Relaxed crystal structures

Ca3MgIn2 (Cmmm), relaxed in r2SCAN:
{"group": "Cmmm", "cell": {"a": 5.454, "b": 16.427, "c": 3.881}, "sites": [["Ca", "2a", 0, 0, 0], ["Ca", "4i", 0, 0.3272, 0], ["Mg", "2c", 0.5, 0, 0.5], ["In", "4j", 0, 0.159, 0.5]]}

LaIn2Bi (P4/mmm), relaxed in r2SCAN:
{"group": "P4/mmm", "cell": {"a": 4.799, "c": 4.984}, "sites": [["La", "1a", 0, 0, 0], ["In", "2e", 0, 0.5, 0.5], ["Bi", "1c", 0.5, 0.5, 0]]}

LaIn2Bi (P4/mmm), relaxed in PBEsol:
{"group": "P4/mmm", "cell": {"a": 4.736, "c": 4.901}, "sites": [["La", "1a", 0, 0, 0], ["In", "2e", 0, 0.5, 0.5], ["Bi", "1c", 0.5, 0.5, 0]]}

CaAg3In2 (P6/mmm), relaxed in r2SCAN:
{"group": "P6/mmm", "cell": {"a": 5.797, "c": 4.629}, "sites": [["Ca", "1a", 0, 0, 0], ["In", "2c", "1/3", "2/3", 0], ["Ag", "3g", 0.5, 0, 0.5]]}

Sr3Cu2In3 (Cmcm), relaxed in r2SCAN:
{"group": "Cmcm", "cell": {"a": 4.582, "b": 11.58, "c": 16.809}, "sites": [["Sr", "8f", 0, 0.4485, 0.1081], ["Sr", "4c", 0, 0.1531, 0.25], ["Cu", "8f", 0, 0.7377, 0.1108], ["In", "8f", 0, 0.1675, 0.0374], ["In", "4c", 0, 0.8556, 0.25]]}
